Relaxed point defects in Na2BiSbO6 (R3)

Each is one defect in a periodic cell, named by the atoms that it adds and removes. Nearby atoms may have rearranged, and its site needn't be the most stable one. Unless it was free, the lattice is the bulk crystal's, which may come from another functional.

O in place of one Sb atom (Bi6Na12O37Sb5, charge -1), loosely relaxed in r2SCAN:
60
Lattice="-2.7273 -7.8729 5.2909 -8.1818 1.5746 5.2909 -8.1818 -1.5746 -5.2909" pbc="T T T"
O -9.98 -1.378 -3.82
Bi -8.086 -1.738 -2.926
O -8.172 -4.751 -1.832
O -11.913 -1.389 -1.492
O -6.454 -1.379 -1.515
O -9.178 -0.5 -1.477
O -9.085 -5.768 -1.323
O -8.621 -3.43 -1.316
Na -10.895 -3.212 -0.453
Na -5.498 -3.17 -0.428
Na -10.912 -6.298 0.415
Na -13.51 -1.521 0.371
Na -8.141 -1.525 0.428
Na -2.831 -1.503 0.364
O -15.424 -4.7 1.345
O -15.507 -1.599 1.267
O -9.764 -7.956 1.516
O -7.53 -6.394 1.522
O -10.1 -4.462 1.531
O -4.643 -4.495 1.523
O -12.535 -3.273 1.467
O -7.104 -3.243 1.539
O -10.234 -1.704 1.506
O -4.83 -1.744 1.472
O -12.684 0.348 1.464
O -7.262 0.308 1.483
O -12.841 -6.511 1.555
Bi -2.672 -4.584 2.341
Bi -13.767 -4.774 2.388
Bi -8.252 -4.695 2.535
Bi -5.439 -0.016 2.503
Bi -10.875 0.051 2.502
Sb -13.556 -7.955 2.751
Sb -8.202 -7.859 2.757
Sb -5.485 -3.167 2.77
Sb -11.01 -3.122 2.756
O -6.504 -8.052 3.791
O -14.197 -6.388 3.814
O -8.861 -6.31 3.826
O -3.156 -6.151 3.778
O -6.536 -4.489 3.818
O -12.19 -4.359 3.826
O -9.359 -3.398 3.837
O -3.784 -3.373 3.779
O -6.098 -1.58 3.809
O -11.618 -1.522 3.761
O -9.194 0.362 3.8
O -15.015 -3.444 3.994
Na -16.305 -6.269 4.839
Na -11.007 -6.295 4.759
Na -5.36 -6.257 4.817
Na -8.164 -1.597 5.16
Na -8.18 -4.876 5.682
Na -13.674 -4.753 5.737
O -9.959 -1.634 6.562
O -10.218 -4.829 6.71
O -6.964 -6.498 6.771
O -12.459 -6.369 6.769
Sb -10.852 -6.212 8.011
O -9.161 -6.45 9.028

O in place of one Sb atom (Bi6Na12O37Sb5, charge -3), loosely relaxed in r2SCAN:
60
Lattice="-2.7273 -7.8729 5.2909 -8.1818 1.5746 5.2909 -8.1818 -1.5746 -5.2909" pbc="T T T"
O -10.006 -1.337 -3.776
Bi -8.084 -1.739 -2.882
O -7.943 -4.591 -1.464
O -11.939 -1.344 -1.479
O -6.413 -1.309 -1.474
O -9.476 -6.334 -1.267
O -8.342 -3.24 -1.209
Na -10.82 -3.205 -0.472
Na -5.392 -3.048 -0.358
Na -10.961 -6.348 0.395
Na -13.528 -1.58 0.356
Na -8.134 -1.504 0.422
Na -2.769 -1.497 0.367
O -15.365 -4.654 1.241
O -15.54 -1.496 1.154
O -7.276 0.308 1.447
O -7.477 -6.398 1.522
O -10.051 -4.478 1.507
O -12.503 -3.273 1.46
O -7.065 -3.205 1.54
O -10.232 -1.745 1.466
O -4.796 -1.684 1.496
O -12.733 0.317 1.461
O -9.787 -7.922 1.577
O -12.876 -6.455 1.589
O -4.59 -4.433 1.564
Bi -13.807 -4.691 2.434
Bi -8.203 -4.679 2.51
Bi -2.588 -4.608 2.504
Bi -10.9 0.007 2.451
Bi -5.472 0.027 2.504
Sb -10.983 -3.155 2.739
Sb -13.572 -7.895 2.777
Sb -8.191 -7.841 2.758
Sb -5.441 -3.141 2.793
O -3.558 -6.336 3.664
O -11.606 -1.552 3.732
O -9.207 0.228 3.71
O -11.937 -8.29 3.844
O -6.486 -8.076 3.769
O -14.254 -6.336 3.829
O -8.81 -6.274 3.828
O -6.533 -4.464 3.817
O -12.084 -4.424 3.797
O -9.317 -3.38 3.806
O -6.128 -1.548 3.794
O -3.824 -3.315 3.86
O -14.662 -3.246 3.992
Na -16.367 -6.311 4.841
Na -10.973 -6.303 4.751
Na -5.474 -6.249 4.856
Na -8.227 -1.576 5.181
Na -8.247 -4.804 5.711
Na -13.584 -4.671 5.741
O -10.012 -1.644 6.59
O -12.499 -6.475 6.659
O -10.288 -4.858 6.699
O -6.998 -6.435 6.794
Sb -10.941 -6.226 7.976
O -9.245 -6.459 9.016

O in place of one Sb atom (Bi6Na12O37Sb5, charge +2, atomic moments summing to 0.9 μB), loosely relaxed in r2SCAN:
60
Lattice="-2.7273 -7.8729 5.2909 -8.1818 1.5746 5.2909 -8.1818 -1.5746 -5.2909" pbc="T T T"
Bi -8.262 -1.328 -2.606
O -11.925 -1.251 -1.552
O -8.911 -2.78 -1.468
O -8.171 -5.016 -1.442
O -6.458 -1.231 -1.418
O -8.921 -6.162 -1.31
Na -10.904 -3.077 -0.493
Na -5.449 -3.071 -0.456
Na -13.467 -1.506 0.288
Na -2.675 -1.456 0.413
Na -10.986 -6.319 0.505
Na -8.2 -1.574 0.468
O -12.703 -9.003 1.421
O -13.139 -6.286 1.35
O -9.74 -8.035 1.5
O -7.518 -6.448 1.466
O -4.464 -4.488 1.476
O -10.091 -4.433 1.49
O -7.006 -3.267 1.47
O -16.378 -3.15 1.504
O -4.705 -1.757 1.456
O -10.245 -1.704 1.53
O -7.29 0.235 1.539
O -12.716 0.265 1.547
O -12.61 -3.149 1.558
Bi -8.2 -4.71 2.447
Bi -5.411 -0.032 2.445
Bi -2.645 -4.75 2.495
Bi -13.721 -4.657 2.485
Sb -13.71 -7.774 2.641
Bi -10.876 0.028 2.551
Sb -5.392 -3.177 2.715
Sb -8.138 -7.843 2.794
Sb -10.949 -3.126 2.782
O -12.037 -7.712 3.694
O -14.436 -6.238 3.677
O -6.459 -8.058 3.817
O -8.812 -6.263 3.777
O -6.468 -4.469 3.75
O -12.1 -4.387 3.832
O -9.28 -3.441 3.801
O -3.643 -3.38 3.752
O -5.938 -1.614 3.798
O -3.185 -6.26 3.865
O -11.512 -1.556 3.858
O -9.2 0.28 3.884
O -15.011 -3.604 4.073
Na -8.113 -1.626 4.367
Na -5.393 -6.254 4.757
Na -16.306 -6.495 4.941
Na -10.888 -6.168 4.886
Na -8.174 -4.766 5.581
Na -13.617 -4.792 5.772
O -7.36 -2.664 6.456
O -9.504 -1.877 6.475
O -7.082 -6.428 6.683
O -10.101 -4.891 6.837
O -12.436 -6.38 6.865
Sb -10.853 -6.316 8.113
O -9.198 -6.631 9.139

O in place of one Sb atom (Bi6Na12O37Sb5, charge +4, atomic moments summing to 0.8 μB), loosely relaxed in r2SCAN:
60
Lattice="-2.7273 -7.8729 5.2909 -8.1818 1.5746 5.2909 -8.1818 -1.5746 -5.2909" pbc="T T T"
O -9.967 -1.224 -3.844
Bi -8.214 -1.276 -2.738
O -6.481 -1.332 -1.57
O -11.925 -1.277 -1.513
O -8.86 -6.063 -1.396
O -8.146 -4.932 -1.432
O -9.037 -2.742 -1.43
Na -5.42 -3.069 -0.452
Na -11.041 -3.12 -0.387
Na -13.464 -1.488 0.304
Na -10.966 -6.266 0.427
Na -2.733 -1.468 0.371
Na -8.215 -1.506 0.484
O -15.625 -4.298 1.269
O -9.708 -7.939 1.424
O -13.04 -6.366 1.423
O -7.502 -6.405 1.435
O -4.531 -4.482 1.433
O -10.112 -4.427 1.524
O -16.379 -3.184 1.549
O -7.053 -3.236 1.479
O -10.261 -1.714 1.528
O -4.74 -1.748 1.45
O -12.683 0.302 1.495
O -7.264 0.284 1.52
O -12.629 -3.151 1.592
Bi -2.754 -4.792 2.446
Bi -13.61 -4.709 2.512
Bi -8.211 -4.708 2.457
Bi -10.869 0.031 2.539
Bi -5.419 -0.037 2.465
Sb -13.705 -7.821 2.7
Sb -8.098 -7.825 2.73
Sb -5.438 -3.165 2.699
Sb -10.922 -3.112 2.826
O -14.391 -6.231 3.714
O -6.468 -4.472 3.749
O -3.632 -3.382 3.697
O -6.483 -8.083 3.819
O -12.025 -7.875 3.769
O -8.814 -6.308 3.76
O -9.264 -3.45 3.84
O -5.928 -1.618 3.827
O -3.2 -6.261 3.865
O -12.058 -4.395 3.875
O -11.495 -1.544 3.871
O -9.199 0.279 3.883
O -15.002 -3.504 4.03
Na -8.109 -1.619 4.319
Na -5.41 -6.275 4.762
Na -16.318 -6.449 4.901
Na -10.873 -6.2 4.892
Na -8.17 -4.841 5.574
Na -13.618 -4.814 5.781
O -9.498 -1.789 6.52
O -7.03 -6.454 6.715
O -10.083 -4.857 6.841
O -12.416 -6.376 6.868
Sb -10.848 -6.321 8.126
O -9.187 -6.615 9.14

O in place of one Sb atom (Bi6Na12O37Sb5, charge -2, atomic moments summing to 0.9 μB), loosely relaxed in r2SCAN:
60
Lattice="-2.7273 -7.8729 5.2909 -8.1818 1.5746 5.2909 -8.1818 -1.5746 -5.2909" pbc="T T T"
O -10.003 -1.352 -3.782
Bi -8.088 -1.711 -2.9
O -7.98 -4.583 -1.783
O -11.931 -1.357 -1.477
O -6.436 -1.331 -1.491
O -9.195 -0.445 -1.456
O -9.404 -6.25 -1.268
O -8.44 -3.343 -1.285
Na -10.849 -3.2 -0.474
Na -5.435 -3.085 -0.377
Na -10.941 -6.309 0.417
Na -13.524 -1.558 0.363
Na -8.135 -1.519 0.421
Na -2.779 -1.516 0.376
O -15.547 -1.48 1.158
O -15.389 -4.657 1.303
O -7.491 -6.386 1.536
O -10.06 -4.458 1.52
O -12.513 -3.272 1.462
O -7.077 -3.217 1.548
O -10.236 -1.722 1.482
O -4.807 -1.709 1.49
O -12.719 0.333 1.471
O -7.274 0.304 1.464
O -9.777 -7.909 1.566
O -12.862 -6.48 1.581
O -4.612 -4.462 1.558
Bi -13.777 -4.723 2.417
Bi -2.624 -4.596 2.449
Bi -8.217 -4.678 2.534
Bi -10.896 0.027 2.477
Bi -5.46 0.01 2.504
Sb -10.994 -3.135 2.746
Sb -13.573 -7.917 2.774
Sb -8.189 -7.837 2.768
Sb -5.453 -3.153 2.792
O -3.396 -6.269 3.733
O -11.615 -1.539 3.748
O -6.492 -8.064 3.789
O -14.225 -6.348 3.83
O -8.828 -6.282 3.839
O -6.533 -4.467 3.831
O -12.127 -4.395 3.809
O -9.339 -3.381 3.826
O -3.807 -3.344 3.841
O -6.11 -1.558 3.803
O -9.21 0.277 3.751
O -14.804 -3.272 3.954
Na -10.984 -6.292 4.768
Na -16.331 -6.32 4.859
Na -5.425 -6.253 4.852
Na -8.202 -1.574 5.176
Na -8.22 -4.819 5.711
Na -13.626 -4.699 5.741
O -9.969 -1.633 6.619
O -12.486 -6.428 6.713
O -10.261 -4.844 6.723
O -6.989 -6.45 6.793
Sb -10.907 -6.229 7.999
O -9.212 -6.461 9.027

Na in place of one O atom (Bi6Na13O35Sb6, charge +1), loosely relaxed in r2SCAN:
60
Lattice="-2.7273 -7.8729 5.2909 -8.1818 1.5746 5.2909 -8.1818 -1.5746 -5.2909" pbc="T T T"
O -10.008 -1.32 -3.752
Bi -8.023 -1.437 -2.647
O -9.24 -5.979 -1.494
O -8.663 -3.087 -1.475
O -11.998 -1.318 -1.434
O -6.281 -1.179 -1.203
Na -10.806 -3.068 -0.519
Na -5.446 -3.204 -0.439
Na -11.03 -6.026 0.31
Na -13.577 -1.652 0.46
Na -8.154 -1.553 0.473
Na -2.832 -1.58 0.483
O -15.679 -1.744 1.428
O -7.208 0.336 1.377
O -12.884 -6.465 1.547
O -15.485 -4.501 1.513
O -10.022 -4.486 1.528
O -4.576 -4.451 1.514
O -12.483 -3.331 1.485
O -7.043 -3.298 1.487
O -10.243 -1.77 1.458
O -4.8 -1.709 1.516
O -7.69 -6.549 1.563
O -12.82 0.292 1.694
Bi -13.655 -4.754 2.513
Bi -8.201 -4.701 2.523
Bi -2.723 -4.671 2.481
Bi -10.846 -0.045 2.454
Bi -5.454 0.022 2.523
Sb -16.336 -3.092 2.71
Sb -13.61 -7.92 2.789
Sb -10.941 -3.167 2.768
Sb -5.471 -3.13 2.763
Sb -7.923 -7.821 3.103
O -9.091 0.182 3.614
O -14.25 -6.33 3.815
O -3.33 -6.345 3.753
O -11.98 -4.455 3.837
O -6.502 -4.468 3.81
O -14.698 -3.403 3.802
O -9.265 -3.384 3.807
O -3.796 -3.359 3.81
O -11.523 -1.559 3.792
O -6.129 -1.566 3.798
O -6.192 -8.037 3.888
O -8.753 -6.25 3.931
O -12.043 -8.138 3.955
Na -10.955 -6.284 4.747
Na -16.282 -6.225 4.731
Na -8.174 -1.68 4.837
Na -5.413 -6.15 4.93
Na -8.389 1.349 5.286
Na -13.672 -4.694 5.694
Na -8.187 -4.734 5.73
O -12.528 -6.424 6.682
O -10.269 -4.782 6.667
O -7.032 -6.404 6.823
O -9.771 -1.653 6.769
Sb -10.893 -6.256 7.834
O -9.306 -6.465 9.049

Na in place of one O atom (Bi6Na13O35Sb6, charge +3), loosely relaxed in r2SCAN:
60
Lattice="-2.7273 -7.8729 5.2909 -8.1818 1.5746 5.2909 -8.1818 -1.5746 -5.2909" pbc="T T T"
Bi -8.43 -1.706 -3.001
O -8.679 -3.124 -1.46
O -9.25 -6.049 -1.445
O -11.902 -1.323 -1.401
Na -10.917 -3.22 -0.455
Na -5.404 -3.435 -0.374
Na -10.912 -6.319 0.408
Na -2.795 -1.756 0.392
Na -13.614 -1.595 0.53
Na -8.327 -1.596 0.464
O -7.518 -6.251 1.216
O -12.635 0.323 1.294
O -13.001 -6.504 1.438
O -2.039 0.205 1.384
O -15.486 -4.474 1.494
O -10.045 -4.471 1.488
O -4.552 -4.456 1.482
O -12.496 -3.31 1.462
O -7.032 -3.198 1.476
O -15.672 -1.768 1.475
O -10.26 -1.769 1.486
O -4.838 -1.652 1.527
O -7.222 0.236 1.536
O -9.745 -8.206 1.581
Sb -8.019 -7.705 2.342
Bi -13.637 -4.755 2.444
Bi -8.212 -4.613 2.448
Bi -2.73 -4.745 2.508
Bi -10.88 -0.05 2.466
Sb -13.709 -7.874 2.724
Sb -16.352 -3.21 2.793
Sb -10.96 -3.17 2.755
Sb -5.452 -3.172 2.75
Bi -5.489 -0.051 2.77
O -8.824 -6.425 3.603
O -11.924 -8.176 3.655
O -6.685 -8.169 3.704
O -6.538 -4.539 3.738
O -14.214 -6.317 3.798
O -3.346 -6.332 3.804
O -11.993 -4.476 3.798
O -14.674 -3.428 3.779
O -9.291 -3.402 3.819
O -3.803 -3.423 3.804
O -11.62 -1.573 3.76
O -9.269 0.246 3.806
O -6.083 -1.691 3.928
Na -16.334 -6.317 4.549
Na -10.992 -6.257 4.752
Na -5.389 -6.266 4.76
Na -8.212 -1.596 4.856
Na -8.149 -7.719 5.302
Na -13.56 -4.754 5.63
Na -8.202 -4.635 5.717
O -12.493 -6.456 6.762
O -10.221 -4.892 6.785
O -9.757 -1.683 6.839
O -7.181 -6.454 6.886
Sb -10.924 -6.314 8.033
O -9.336 -6.582 9.222

Na in place of one O atom (Bi6Na13O35Sb6, charge -1), loosely relaxed in r2SCAN:
60
Lattice="-2.7273 -7.8729 5.2909 -8.1818 1.5746 5.2909 -8.1818 -1.5746 -5.2909" pbc="T T T"
O -10.073 -1.331 -3.763
Bi -8.008 -1.456 -2.63
O -9.208 -5.967 -1.459
O -8.66 -3.126 -1.458
O -12.007 -1.299 -1.397
O -6.36 -1.163 -1.112
Na -5.402 -3.171 -0.472
Na -10.785 -3.066 -0.48
Na -11.032 -6.088 0.315
Na -2.858 -1.644 0.306
Na -13.646 -1.601 0.487
Na -8.08 -1.574 0.471
O -15.725 -1.776 1.401
O -7.161 0.337 1.381
O -12.894 -6.471 1.532
O -15.467 -4.5 1.518
O -4.536 -4.435 1.542
O -12.457 -3.33 1.465
O -6.989 -3.285 1.515
O -10.04 -1.973 1.466
O -7.457 -6.454 1.635
O -10.024 -4.642 1.613
O -4.736 -1.705 1.568
Bi -10.879 -0.044 2.148
Bi -13.624 -4.744 2.508
Bi -8.159 -4.71 2.532
Bi -2.691 -4.678 2.518
Bi -5.449 0.025 2.544
Sb -16.33 -3.099 2.713
Sb -13.612 -7.918 2.79
Sb -10.882 -3.173 2.769
Sb -5.438 -3.127 2.796
Sb -7.99 -7.836 3.098
O -9.165 0.216 3.518
O -11.504 -1.604 3.738
O -14.268 -6.312 3.804
O -3.301 -6.325 3.801
O -11.961 -4.471 3.822
O -14.666 -3.373 3.783
O -3.766 -3.353 3.846
O -6.12 -1.57 3.823
O -6.29 -8.069 3.876
O -8.807 -6.255 3.898
O -6.466 -4.448 3.859
O -9.218 -3.436 3.854
O -12.083 -8.129 3.979
Na -10.948 -6.286 4.741
Na -16.303 -6.245 4.806
Na -8.207 -1.642 4.789
Na -5.451 -6.238 4.914
Na -8.474 1.315 5.286
Na -8.13 -4.722 5.7
Na -13.638 -4.639 5.697
O -12.343 -6.23 6.581
O -10.082 -4.741 6.789
O -9.781 -1.649 6.791
O -16.409 -7.38 6.852
O -7.053 -6.376 6.858
Sb -10.885 -6.25 7.832
O -9.321 -6.508 9.084

Na in place of one O atom (Bi6Na13O35Sb6, charge +2, atomic moments summing to 0.8 μB), loosely relaxed in r2SCAN:
60
Lattice="-2.7273 -7.8729 5.2909 -8.1818 1.5746 5.2909 -8.1818 -1.5746 -5.2909" pbc="T T T"
O -9.94 -1.301 -3.749
Bi -8.145 -1.578 -2.515
O -9.25 -6.057 -1.495
O -11.962 -1.309 -1.459
O -8.747 -3.199 -1.377
O -6.345 -1.174 -1.33
Na -10.9 -3.104 -0.465
Na -5.44 -3.212 -0.444
Na -11.01 -6.032 0.294
Na -13.56 -1.622 0.461
Na -2.822 -1.594 0.471
Na -8.177 -1.545 0.582
O -7.186 0.342 1.368
O -12.877 -6.453 1.538
O -7.691 -6.52 1.518
O -15.467 -4.461 1.492
O -10.037 -4.477 1.53
O -4.579 -4.448 1.497
O -12.483 -3.304 1.488
O -7.04 -3.285 1.474
O -10.257 -1.758 1.464
O -15.672 -1.699 1.525
O -4.807 -1.705 1.488
O -12.808 0.313 1.669
Bi -13.639 -4.731 2.506
Bi -8.207 -4.683 2.503
Bi -2.74 -4.69 2.471
Bi -10.84 -0.035 2.468
Bi -5.436 0.019 2.513
Sb -13.62 -7.877 2.775
Sb -16.356 -3.165 2.757
Sb -10.938 -3.155 2.778
Sb -5.469 -3.128 2.75
Sb -7.913 -7.788 3.04
O -9.079 0.187 3.629
O -3.332 -6.357 3.747
O -14.248 -6.308 3.803
O -6.513 -4.46 3.792
O -11.985 -4.44 3.839
O -14.707 -3.415 3.818
O -9.263 -3.38 3.807
O -3.799 -3.373 3.799
O -6.104 -1.559 3.797
O -11.52 -1.545 3.803
O -6.224 -8.044 3.896
O -8.754 -6.255 3.9
O -12.037 -8.112 3.965
Na -16.262 -6.246 4.736
Na -10.925 -6.247 4.749
Na -8.166 -1.69 4.826
Na -5.411 -6.133 4.888
Na -8.333 1.379 5.292
Na -13.669 -4.701 5.692
Na -8.172 -4.729 5.72
O -12.521 -6.435 6.684
O -10.263 -4.786 6.661
O -6.996 -6.425 6.788
O -9.759 -1.648 6.798
Sb -10.883 -6.261 7.833
O -9.283 -6.472 9.042

Na in place of one Bi atom (Bi5Na13O36Sb6, charge -4), relaxed in r2SCAN:
60
Lattice="-2.7273 -7.8729 5.2909 -8.1818 1.5746 5.2909 -8.1818 -1.5746 -5.2909" pbc="T T T"
O -10.205 -1.238 -3.856
Na -8.182 -1.561 -2.869
O -9.206 -6.102 -1.536
O -8.837 -3.29 -1.353
O -12.013 -1.327 -1.443
O -6.361 -1.265 -1.343
Na -10.869 -3.12 -0.481
Na -5.486 -3.107 -0.488
Na -8.179 -1.578 0.071
Na -2.654 -1.506 0.445
Na -10.905 -6.387 0.464
Na -13.72 -1.538 0.457
O -9.608 -7.85 1.433
O -15.66 -1.878 1.416
O -12.952 -6.397 1.487
O -10.022 -4.486 1.517
O -4.568 -4.457 1.515
O -12.497 -3.266 1.509
O -7.036 -3.234 1.51
O -10.195 -1.739 1.512
O -4.732 -1.714 1.522
O -7.299 0.241 1.51
O -12.701 0.251 1.457
O -7.318 -6.399 1.583
O -15.538 -4.564 1.562
Bi -13.692 -4.745 2.504
Bi -8.156 -4.741 2.49
Bi -2.703 -4.715 2.51
Bi -10.922 0.002 2.483
Bi -5.437 0.039 2.5
Sb -13.54 -7.925 2.791
Sb -8.262 -7.918 2.771
Sb -10.914 -3.165 2.756
Sb -5.451 -3.126 2.763
Sb -16.362 -3.03 2.757
O -6.461 -8.075 3.749
O -14.292 -6.313 3.8
O -3.398 -6.311 3.78
O -8.763 -6.249 3.842
O -11.937 -4.484 3.812
O -6.486 -4.425 3.837
O -14.663 -3.409 3.829
O -9.226 -3.372 3.794
O -3.791 -3.378 3.821
O -11.538 -1.599 3.808
O -6.103 -1.568 3.795
O -9.222 0.22 3.786
O -12.062 -8.049 3.954
Na -10.904 -6.368 4.783
Na -16.361 -6.279 4.879
Na -5.498 -6.305 4.914
Na -8.16 -1.568 4.905
Na -13.588 -4.728 5.659
Na -8.23 -4.713 5.683
O -9.813 -1.72 6.745
O -12.482 -6.417 6.779
O -10.256 -4.884 6.763
O -7.145 -6.29 6.875
Sb -10.922 -6.306 8.039
O -9.278 -6.522 9.105

Na in place of one Sb atom (Bi6Na13O36Sb5, charge -4), relaxed in r2SCAN:
60
Lattice="-2.7273 -7.8729 5.2909 -8.1818 1.5746 5.2909 -8.1818 -1.5746 -5.2909" pbc="T T T"
O -10.051 -1.281 -3.792
Bi -8.191 -1.687 -2.751
O -11.946 -1.328 -1.495
O -6.426 -1.304 -1.417
O -9.434 -6.235 -1.305
O -8.845 -2.923 -1.3
Na -10.876 -3.173 -0.471
Na -5.477 -3.179 -0.442
Na -10.942 -6.334 0.423
Na -13.645 -1.599 0.423
Na -8.184 -1.552 0.379
Na -2.708 -1.562 0.43
O -15.325 -4.54 1.285
O -15.661 -1.509 1.297
O -7.45 -6.455 1.534
O -12.953 -6.414 1.513
O -9.968 -4.465 1.466
O -12.439 -3.258 1.475
O -7.029 -3.234 1.514
O -10.192 -1.726 1.504
O -4.767 -1.71 1.497
O -7.291 0.246 1.496
O -12.744 0.264 1.501
O -9.781 -7.942 1.598
O -4.59 -4.49 1.577
Bi -13.746 -4.66 2.506
Bi -8.16 -4.715 2.489
Bi -2.642 -4.671 2.528
Bi -10.911 -0.026 2.499
Bi -5.451 0.014 2.504
Sb -10.917 -3.185 2.74
Sb -8.198 -7.879 2.784
Sb -13.599 -7.839 2.752
Na -16.369 -3.153 2.848
Sb -5.438 -3.151 2.777
O -3.522 -6.366 3.722
O -11.84 -4.581 3.729
O -6.482 -8.102 3.798
O -11.929 -8.002 3.766
O -14.304 -6.357 3.817
O -8.761 -6.281 3.84
O -6.507 -4.478 3.808
O -9.214 -3.361 3.769
O -11.564 -1.601 3.779
O -6.12 -1.562 3.786
O -9.213 0.208 3.771
O -3.832 -3.342 3.857
O -14.443 -3.47 3.977
Na -16.372 -6.266 4.842
Na -10.871 -6.305 4.824
Na -5.479 -6.27 4.877
Na -8.193 -1.566 5.089
Na -13.566 -4.721 5.67
Na -8.205 -4.688 5.721
O -9.956 -1.779 6.588
O -12.501 -6.489 6.729
O -7.058 -6.41 6.777
O -10.258 -4.913 6.759
Sb -10.936 -6.282 8.024
O -9.247 -6.507 9.065

Na in place of one Sb atom (Bi6Na13O36Sb5, charge -3, atomic moments summing to 0.8 μB), loosely relaxed in r2SCAN:
60
Lattice="-2.7273 -7.8729 5.2909 -8.1818 1.5746 5.2909 -8.1818 -1.5746 -5.2909" pbc="T T T"
O -10.046 -1.282 -3.795
Bi -8.185 -1.644 -2.776
O -11.948 -1.33 -1.49
O -6.443 -1.304 -1.44
O -9.429 -6.224 -1.317
O -8.851 -2.906 -1.316
Na -10.89 -3.172 -0.465
Na -5.473 -3.161 -0.442
Na -10.94 -6.317 0.426
Na -13.648 -1.601 0.428
Na -8.18 -1.556 0.394
Na -2.704 -1.564 0.432
O -15.325 -4.525 1.3
O -15.683 -1.521 1.31
O -7.451 -6.45 1.527
O -12.954 -6.424 1.508
O -9.973 -4.463 1.47
O -12.444 -3.264 1.48
O -7.03 -3.241 1.51
O -10.198 -1.724 1.502
O -4.765 -1.71 1.497
O -7.288 0.245 1.495
O -12.745 0.264 1.501
O -9.775 -7.936 1.576
O -4.587 -4.482 1.559
Bi -13.708 -4.677 2.504
Bi -8.162 -4.718 2.493
Bi -2.672 -4.695 2.52
Bi -10.914 -0.023 2.501
Bi -5.453 0.01 2.506
Sb -10.91 -3.178 2.741
Sb -13.615 -7.852 2.751
Sb -8.189 -7.873 2.779
Sb -5.443 -3.146 2.775
Na -16.369 -3.144 2.867
O -3.493 -6.359 3.738
O -11.856 -4.567 3.742
O -6.487 -8.105 3.802
O -11.939 -8.025 3.772
O -14.293 -6.349 3.81
O -8.769 -6.285 3.835
O -6.504 -4.474 3.811
O -9.218 -3.367 3.778
O -3.823 -3.351 3.842
O -11.559 -1.603 3.786
O -6.114 -1.564 3.793
O -9.217 0.213 3.778
O -14.447 -3.471 3.97
Na -16.361 -6.273 4.842
Na -10.874 -6.31 4.827
Na -5.48 -6.276 4.867
Na -8.191 -1.565 5.057
Na -13.571 -4.728 5.683
Na -8.21 -4.694 5.72
O -9.93 -1.796 6.599
O -12.498 -6.483 6.74
O -7.058 -6.412 6.778
O -10.258 -4.911 6.765
Sb -10.93 -6.293 8.028
O -9.246 -6.51 9.072

Bi in place of one O atom (Bi7Na12O35Sb6, charge +1), loosely relaxed in r2SCAN:
60
Lattice="-2.7273 -7.8729 5.2909 -8.1818 1.5746 5.2909 -8.1818 -1.5746 -5.2909" pbc="T T T"
Bi -8.128 -1.528 -5.076
O -10.052 -1.36 -3.79
Bi -8.018 -1.563 -2.171
O -9.223 -6.099 -1.547
O -11.987 -1.288 -1.428
O -8.704 -3.361 -1.322
O -6.272 -1.11 -0.952
Na -10.805 -3.091 -0.466
Na -5.355 -3.219 -0.437
Na -2.828 -1.654 0.162
Na -11.018 -5.969 0.283
Na -13.652 -1.826 0.387
Na -8.047 -1.552 0.749
O -12.401 -3.354 1.433
O -15.72 -1.796 1.376
O -7.182 0.326 1.431
O -12.822 -6.493 1.541
O -15.418 -4.513 1.468
O -4.553 -4.432 1.499
O -6.964 -3.29 1.497
O -10.046 -1.889 1.47
O -4.699 -1.702 1.541
O -8.586 -8.844 1.558
O -7.451 -6.452 1.631
O -9.983 -4.57 1.589
Bi -11.229 -0.137 1.849
Bi -2.716 -4.683 2.444
Bi -13.581 -4.744 2.491
Bi -8.137 -4.689 2.524
Bi -5.402 0.032 2.49
Sb -16.335 -3.196 2.691
Sb -13.6 -7.901 2.767
Sb -10.856 -3.148 2.767
Sb -5.424 -3.113 2.775
Sb -8.047 -7.787 3.084
O -11.547 -1.517 3.603
O -6.281 -8.156 3.652
O -3.393 -6.318 3.723
O -14.656 -3.382 3.736
O -14.229 -6.303 3.788
O -11.95 -4.421 3.834
O -6.464 -4.416 3.849
O -9.211 -3.403 3.843
O -3.744 -3.348 3.793
O -6.111 -1.533 3.781
O -8.822 -6.219 3.906
O -8.984 0.401 3.955
O -12.156 -8.123 4.084
Na -10.97 -6.252 4.767
Na -5.55 -6.264 4.833
Na -16.215 -6.148 4.806
Na -8.185 -1.688 4.802
Na -13.577 -4.694 5.721
Na -8.205 -4.716 5.718
O -12.45 -6.514 6.679
O -10.271 -4.807 6.681
O -9.75 -1.683 6.739
O -7.013 -6.368 6.804
Sb -10.936 -6.286 7.831
O -9.249 -6.387 9.02
